Ta4MoSi3 (I4/mcm)

Ta4MoSi3 was modelled from Nb4MoSi3 (I4/mcm; itself a constructed crystal) by replacing Nb by Ta.

How was it computed?
VASP relaxed the cell in r2SCAN, with PBE PAW potentials (Si, Mo_sv, Ta_pv), a 500 eV cutoff, Gaussian smearing of 0.1 eV. A copy was also relaxed with the machine-learned potential SevenNet-l3i5.

Computing times, on virtual CPUs of a shared Intel Xeon server
Method | k-points | One run
r2SCAN (VASP) | 7×7×7 | not given
r2SCAN (GPAW) | 7×7×7 | 13 min on 8 CPUs
mBEEF (VASP) | 7×7×7 | not given
SevenNet-l3i5 | n/a | 1.2 s on 1 CPU
One run is the wall time to compute the 16-atom cell from scratch, at fixed geometry with those k-points, plus any analysis of its bands, orbitals and charges, which differs between methods.

The density of states is a broadened average over interpolated bands, and can be 20% or more from the value at the Fermi level itself.

Where are the atoms?
The crystal is tetragonal (I4/mcm). Its primitive cell in extended XYZ format, in Å:
16
Lattice="-4.9595 4.9595 2.5145 4.9595 -4.9595 2.5145 4.9595 4.9595 -2.5145" pbc="T T T"
Si 0 0 3.772
Si 0 0 1.257
Si 6.575 1.615 0
Si -1.615 3.344 2.514
Si 3.344 1.615 2.514
Si 1.615 3.344 0
Ta 0.765 2.18 2.514
Ta 4.195 2.779 0
Ta 2.779 5.724 0
Ta 2.18 -0.765 2.514
Ta 0.765 7.739 0
Ta 4.195 -2.779 2.514
Ta 2.779 4.195 2.514
Ta 2.18 0.765 0
Mo 4.959 0 1.257
Mo 0 4.959 1.257

What does the calculation predict?
Method | Formation energy (eV/atom) | Volume per atom (Å³) | Bulk modulus (GPa) | Density of states within 0.4 eV of E_F (states/eV per atom)
r2SCAN | −0.580 | 15.46 | n/a | 0.52
SevenNet-l3i5 | −0.550 | 15.79 | 199 | n/a

It has no band gap in r2SCAN, and the states at the Fermi level are mainly Ta d and Mo d.

What is known of its stability?
At 0 K, SevenNet-l3i5 finds no imaginary vibration at the zone centre.